Relaxed crystal structures

Ca3IrO6 (P21/c), relaxed in r2SCAN:
{"group": "P2_1/n", "cell": {"a": 5.519, "b": 5.807, "c": 7.968, "beta": 89.94}, "sites": [["Ir", "2a", 0, 0, 0], ["Ca", "2d", 0, 0, 0.5], ["Ca", "4e", 0.518, 0.9383, 0.2456], ["O", "4e", 0.1152, 0.0515, 0.2262], ["O", "4e", 0.716, 0.1779, 0.0519], ["O", "4e", 0.169, 0.2765, 0.9307]]}

Mg3IrO6 (R-3), relaxed in r2SCAN:
{"group": "R-3", "cell": {"a": 8.581, "c": 10.18}, "sites": [["Ir", "3a", 0, 0, 0], ["Ir", "3b", 0, 0, 0.5], ["Mg", "18f", 0.0423, 0.2676, 0.2072], ["O", "18f", 0.024, 0.2005, 0.3991], ["O", "18f", 0.1867, 0.1628, 0.1163]]}

Mg3IrO6 (Ia-3), relaxed in r2SCAN:
{"group": "Ia-3", "cell": {"a": 9.483}, "sites": [["Mg", "24d", 0.2893, 0, 0.25], ["Ir", "8a", 0, 0, 0], ["O", "48e", 0.0819, 0.1321, 0.6325]]}

CuIn3O6 (Ia-3), relaxed in r2SCAN:
{"group": "Ia-3", "cell": {"a": 9.937}, "sites": [["In", "24d", 0.2864, 0, 0.25], ["Cu", "8a", 0, 0, 0], ["O", "48e", 0.0885, 0.1337, 0.6291]]}

Mg3IrO6 (Ia-3), relaxed in HSE06:
{"group": "Ia-3", "cell": {"a": 9.476}, "sites": [["Mg", "24d", 0.2894, 0, 0.25], ["Ir", "8a", 0, 0, 0], ["O", "48e", 0.0808, 0.1304, 0.6324]]}

FeRh3O6 (R3), relaxed in r2SCAN:
{"group": "R3", "cell": {"a": 5.105, "c": 13.933}, "sites": [["Fe", "3a", 0, 0, 0.148], ["Rh", "3a", 0, 0, 0.3486], ["Rh", "3a", 0, 0, 0.6584], ["Rh", "3a", 0, 0, 0.8554], ["O", "9b", 0.2989, -0.0084, 0.2539], ["O", "9b", 0.3593, 0.3302, 0.0885]]}

Cd3IrO6 (Ia-3), relaxed in r2SCAN:
{"group": "Ia-3", "cell": {"a": 10.188}, "sites": [["Cd", "24d", 0.2834, 0, 0.25], ["Ir", "8a", 0, 0, 0], ["O", "48e", 0.0747, 0.1219, 0.6257]]}

Cd3IrO6 (R-3), relaxed in r2SCAN:
{"group": "R-3", "cell": {"a": 9.157, "c": 11.028}, "sites": [["Ir", "3a", 0, 0, 0], ["Ir", "3b", 0, 0, 0.5], ["Cd", "18f", 0.039, 0.2653, 0.2124], ["O", "18f", 0.0245, 0.1889, 0.4059], ["O", "18f", 0.1783, 0.1534, 0.1062]]}

Cd3IrO6 (R3), relaxed in r2SCAN:
{"group": "R3", "cell": {"a": 5.591, "c": 14.108}, "sites": [["Ir", "3a", 0, 0, 0.158], ["Cd", "3a", 0, 0, 0.3791], ["Cd", "3a", 0, 0, 0.6472], ["Cd", "3a", 0, 0, 0.8756], ["O", "9b", 0.2634, -0.019, 0.2442], ["O", "9b", 0.3109, 0.2696, 0.0875]]}

Cd3RhO6 (Ia-3), relaxed in r2SCAN:
{"group": "Ia-3", "cell": {"a": 10.142}, "sites": [["Cd", "24d", 0.2833, 0, 0.25], ["Rh", "8a", 0, 0, 0], ["O", "48e", 0.0758, 0.1223, 0.6269]]}

Cd3OsO6 (Ia-3), relaxed in r2SCAN:
{"group": "Ia-3", "cell": {"a": 10.196}, "sites": [["Cd", "24d", 0.2832, 0, 0.25], ["Os", "8a", 0, 0, 0], ["O", "48e", 0.0732, 0.1207, 0.6262]]}

Cd3IrO6 (P21/c), relaxed in r2SCAN:
{"group": "P2_1/n", "cell": {"a": 5.499, "b": 5.64, "c": 7.986, "beta": 89.54}, "sites": [["Ir", "2a", 0, 0, 0], ["Cd", "2d", 0, 0, 0.5], ["Cd", "4e", 0.5073, 0.9519, 0.2441], ["O", "4e", 0.117, 0.0726, 0.2249], ["O", "4e", 0.7084, 0.1706, 0.0503], ["O", "4e", 0.1612, 0.2828, 0.922]]}

Cd3IrO6 (R-3), relaxed in HSE06:
{"group": "R-3", "cell": {"a": 9.163, "c": 11.038}, "sites": [["Ir", "3a", 0, 0, 0], ["Ir", "3b", 0, 0, 0.5], ["Cd", "18f", 0.0377, 0.2644, 0.2132], ["O", "18f", 0.029, 0.1887, 0.4063], ["O", "18f", 0.1774, 0.1517, 0.1051]]}

Mg3IrO6 (R-3), relaxed in r2SCAN:
{"group": "R-3", "cell": {"a": 5.109, "c": 27.693}, "sites": [["Ir", "6c", 0, 0, 0.0777], ["Mg", "6c", 0, 0, 0.1792], ["Mg", "6c", 0, 0, 0.3232], ["Mg", "6c", 0, 0, 0.4259], ["O", "18f", 0.7058, 0.0014, 0.1223], ["O", "18f", 0.6644, 0.6943, 0.0418]]}

Mg3IrO6 (P21/c), relaxed in r2SCAN:
{"group": "P2_1/n", "cell": {"a": 5.094, "b": 5.289, "c": 7.51, "beta": 90.21}, "sites": [["Ir", "2a", 0, 0, 0], ["Mg", "2d", 0, 0, 0.5], ["Mg", "4e", 0.5071, 0.9438, 0.2373], ["O", "4e", 0.1315, 0.0752, 0.2385], ["O", "4e", 0.6844, 0.1762, 0.0567], ["O", "4e", 0.1686, 0.3033, 0.9178]]}

Cd3IrO6 (R-3), relaxed in r2SCAN:
{"group": "R-3", "cell": {"a": 5.566, "c": 28.889}, "sites": [["Ir", "6c", 0, 0, 0.0759], ["Cd", "6c", 0, 0, 0.1838], ["Cd", "6c", 0, 0, 0.3181], ["Cd", "6c", 0, 0, 0.4287], ["O", "18f", 0.7316, 0.0069, 0.1193], ["O", "18f", 0.6885, 0.7218, 0.0421]]}

Cd3IrO6 (Ia-3), relaxed in r2SCAN:
{"group": "Ia-3", "cell": {"a": 12.945}, "sites": [["Ir", "8a", 0, 0, 0], ["Ir", "8b", 0.25, 0.25, 0.25], ["Cd", "48e", 0.1265, 0.2684, 0.0255], ["O", "48e", 0.9878, 0.354, 0.9817], ["O", "48e", 0.2285, 0.2154, 0.8933]]}
